Relaxed structures from a DFT study of Mn on Si's site in SiC (P63mc); 4H polytype, on the hexagonal site of Si

They can include metastable forms, forms that only their symmetry keeps from distorting, and reference structures, such as a clean host or a free molecule. Many lattices were held, and may come from another functional. Learned potentials proposed many of the starting structures, and made any amorphous part.

A supercell with the defect (80 C, 1 Mn and 79 Si atoms, net moment 3 μB), relaxed in HSE06:
160
Lattice="-6.1558 10.6622 0 7.6948 -2.6655 -10.0772 -12.3116 -5.3311 0" pbc="T T T"
Si 0.003 -0.003 -10.075
Si -4.611 2.663 -10.055
Si -1.541 2.662 -10.053
Si 1.539 2.664 -10.075
Si -3.076 5.317 -10.061
Si -0.002 5.328 -10.075
C -6.156 -5.331 -8.194
C -3.077 -5.331 -8.193
C -7.696 -2.665 -8.193
C -4.616 -2.663 -8.194
C -1.536 -2.664 -8.191
C 1.541 -2.667 -8.187
C 4.617 -2.667 -8.19
C -9.235 0 -8.187
C -6.161 0.001 -8.191
C -3.074 0.002 -8.189
C 0.004 -0.002 -8.184
C 3.078 0 -8.191
C -10.773 2.665 -8.19
C -7.697 2.664 -8.189
C -4.628 2.658 -8.165
C -1.525 2.657 -8.163
C 1.541 2.664 -8.184
C -6.153 5.331 -8.189
C -3.077 5.339 -8.17
C 0 5.331 -8.185
Si -4.617 -6.221 -7.566
Si -6.158 -3.552 -7.57
Si -3.076 -3.552 -7.569
Si 0.001 -3.555 -7.559
Si -7.697 -0.889 -7.56
Si -4.618 -0.882 -7.57
Si -1.538 -0.889 -7.559
Si 1.54 -0.891 -7.558
Si 4.615 -0.891 -7.566
Si -9.236 1.777 -7.559
Si -3.078 1.778 -7.551
Si 3.079 1.776 -7.559
Si -7.693 4.441 -7.565
Si -4.616 4.44 -7.553
Si -1.539 4.44 -7.552
Si 1.538 4.441 -7.557
Si -3.077 7.109 -7.551
Si -0.001 7.108 -7.558
Si -6.162 1.775 -7.55
Si 0.005 1.773 -7.546
C -7.7 -6.221 -5.676
C -9.235 -3.555 -5.663
C -6.161 -3.549 -5.679
C -3.078 -3.55 -5.677
C -10.775 -0.889 -5.661
C -7.698 -0.888 -5.663
C -4.62 -0.876 -5.684
C -1.541 -0.888 -5.662
C 1.538 -0.889 -5.661
C -12.313 1.778 -5.661
C -9.238 1.779 -5.662
C -6.164 1.778 -5.656
C -3.08 1.778 -5.656
C 0.003 1.774 -5.653
C -10.775 4.443 -5.673
C -7.693 4.442 -5.674
C -4.62 4.444 -5.657
C -1.54 4.443 -5.656
C -6.157 7.109 -5.662
C -3.078 7.111 -5.657
Si -6.157 -5.325 -5.065
Si -4.62 -2.656 -5.076
Si -9.235 5.336 -5.065
Si -10.772 -2.665 -5.037
Si -7.696 -2.664 -5.044
Si -1.54 -2.665 -5.043
Si -9.236 0.002 -5.04
Si -6.158 0.001 -5.045
Si -3.081 0.001 -5.044
Si 0.001 -0.001 -5.037
Si 3.079 0 -5.043
Si -13.85 2.67 -5.04
Si -10.775 2.67 -5.041
Si -7.7 2.669 -5.041
Si -4.62 2.666 -5.038
Si -1.538 2.666 -5.037
Si -6.158 5.333 -5.04
Si -3.079 5.333 -5.038
Si -0.001 5.333 -5.038
Si -4.617 7.998 -5.038
C -9.236 -5.331 -3.151
C -7.7 -2.663 -3.151
C -4.619 -2.604 -3.213
C -6.155 0.005 -3.153
C -3.078 0.001 -3.152
C -12.363 5.308 -3.197
C -9.183 5.304 -3.193
C -7.692 7.998 -3.15
C -10.773 -2.664 -3.148
C -12.312 0.001 -3.148
C -9.235 0.002 -3.149
C 0 0 -3.148
C -13.85 2.668 -3.15
C -10.774 2.665 -3.148
C -7.694 2.667 -3.15
C -4.617 2.667 -3.148
C -1.539 2.666 -3.148
C -6.154 5.333 -3.148
C -3.078 5.334 -3.148
C -4.616 7.998 -3.148
Si -10.773 -4.44 -2.519
Si -7.701 -4.433 -2.511
Si -12.311 -1.776 -2.52
Si -9.236 -1.774 -2.519
Si -6.165 -1.778 -2.515
Si -3.069 -1.775 -2.517
Si -13.849 0.89 -2.519
Si -10.772 0.888 -2.519
Si -7.697 0.888 -2.517
Si -4.615 0.89 -2.519
Si -1.536 0.89 -2.519
Si -9.24 3.548 -2.505
Si -15.388 3.556 -2.519
Si -12.307 3.551 -2.51
Si -6.154 3.556 -2.516
Si -3.077 3.555 -2.52
Mn -10.771 6.231 -2.505
Si -7.685 6.229 -2.508
Si -4.614 6.223 -2.518
Si -6.153 8.887 -2.518
C -10.772 -4.444 -0.624
C -12.31 -1.777 -0.625
C -9.23 -1.778 -0.624
C -6.15 -1.782 -0.623
C -13.85 0.888 -0.624
C -10.77 0.889 -0.624
C -7.69 0.886 -0.623
C -4.615 0.887 -0.624
C -1.539 0.886 -0.625
C -15.39 3.554 -0.624
C -12.311 3.553 -0.617
C -9.229 3.552 -0.616
C -6.154 3.554 -0.622
C -3.077 3.553 -0.624
C -13.847 6.217 -0.618
C -7.694 6.217 -0.615
C -4.616 6.22 -0.623
C -9.235 8.88 -0.623
C -6.156 8.883 -0.622
C -10.768 6.207 -0.503
Si -10.772 -2.667 -0.005
Si -7.691 -2.668 0
Si -12.311 0 -0.006
Si -9.231 -0.001 -0.003
Si -6.153 -0.005 -0.001
Si -3.079 -0.006 -0.003
Si -0.001 -0.002 -0.003
Si -13.853 2.665 -0.002
Si -10.771 2.666 0.001
Si -4.617 2.664 -0.003
Si -1.539 2.664 -0.005
Si -15.389 5.329 -0.001
Si -3.079 5.33 -0.004
Si -4.618 7.996 -0.001
